Relaxed crystal structures

TmPtSb (F-43m), relaxed in PBE:
{"group": "F-43m", "cell": {"a": 6.561}, "sites": [["Tm", "4a", 0, 0, 0], ["Sb", "4b", 0.5, 0.5, 0.5], ["Pt", "4c", 0.25, 0.25, 0.25]]}

LuPtSb (F-43m), relaxed in PBE:
{"group": "F-43m", "cell": {"a": 6.544}, "sites": [["Lu", "4a", 0, 0, 0], ["Sb", "4b", 0.5, 0.5, 0.5], ["Pt", "4c", 0.25, 0.25, 0.25]]}

YPdSb (F-43m), relaxed in PBE:
{"group": "F-43m", "cell": {"a": 6.605}, "sites": [["Y", "4a", 0, 0, 0], ["Sb", "4b", 0.5, 0.5, 0.5], ["Pd", "4c", 0.25, 0.25, 0.25]]}

Y3Au3Sb4 (I-43d), relaxed in PBE:
{"group": "I-43d", "cell": {"a": 9.949}, "sites": [["Y", "12a", 0.375, 0, 0.25], ["Au", "12b", 0.875, 0, 0.25], ["Sb", "16c", 0.0888, 0.0888, 0.0888]]}
